Crystal record: LaSbO4 (I41/a)

LaSbO4 was built from LaBiO4 (I41/a; itself a constructed crystal) by replacing Bi by Sb.

VASP relaxed the cell in HSE06, with PBE PAW potentials (O, Sb_GW, La), a 520 eV cutoff, Gaussian smearing of 0.02 eV, 25% exact exchange screened at 0.2 1/Å, and energies, forces and stresses corrected to twice the k-points along each axis by r2SCAN's change. A copy was also relaxed with r2SCAN (VASP) and the machine-learned potential SevenNet-0.

Computing times, on virtual CPUs of a shared AMD EPYC server
Method | k-points | One run
HSE06 (VASP) | 3×3×3 | 8.1 min on 16 CPUs
r2SCAN (VASP) | 6×6×6 | 2.7 min on 8 CPUs
mBEEF (VASP) | 6×6×6 | 7.3 min on 2 CPUs
r2SCAN0 (VASP) | 3×3×3 | 4.3 min on 12 CPUs
SevenNet-0 | n/a | under 1 s on 1 CPU
One run is the wall time to compute the 12-atom cell from scratch, at fixed geometry with those k-points, plus any analysis of its bands, orbitals and charges, which differs between methods. Semilocal runs correct the energies, forces and stresses of HSE06 (VASP) for a coarse k-mesh, and a single run's time leaves them out.

Spin-orbit coupling is left out of the properties listed below, though the crystal holds Sb. The HSE06 k-mesh is coarse, which can put its gap about 0.05 eV off.

Band gap (eV): HSE06 gives 4.59, r2SCAN gives 3.40
Formation energy (eV/atom): HSE06 gives −2.427, r2SCAN gives −2.593, SevenNet-0 gives −2.369
Volume per atom (Å³): HSE06 gives 14.30, r2SCAN gives 14.34, SevenNet-0 gives 14.74
Bulk modulus (GPa): SevenNet-0 gives 113
Harmonic-mean electron mass (m_e): r2SCAN gives 0.484

In HSE06 the gap is direct; the valence edge is mainly O p; the conduction edge is mainly O p and Sb s.

At 0 K, SevenNet-0 finds no imaginary vibration at the zone centre.

The crystal is tetragonal (I41/a). Its primitive cell in extended XYZ format, in Å:
12
Lattice="-2.7078 2.7078 5.8501 2.7078 -2.7078 5.8501 2.7078 2.7078 -5.8501" pbc="T T T"
O 0.893 1.372 -1.928
O -0.893 1.336 4.853
O 1.336 0.893 6.847
O -1.336 1.815 7.778
O 1.815 1.336 3.922
O 3.601 1.372 -0.997
O 1.372 1.815 0.997
O 4.043 0.893 1.928
La 0 2.708 2.925
La 0 0 0
Sb 2.708 0 2.925
Sb 0 0 5.85

La has 8 O at 2.48 to 2.53 Å; Sb has 4 O at 1.89 Å.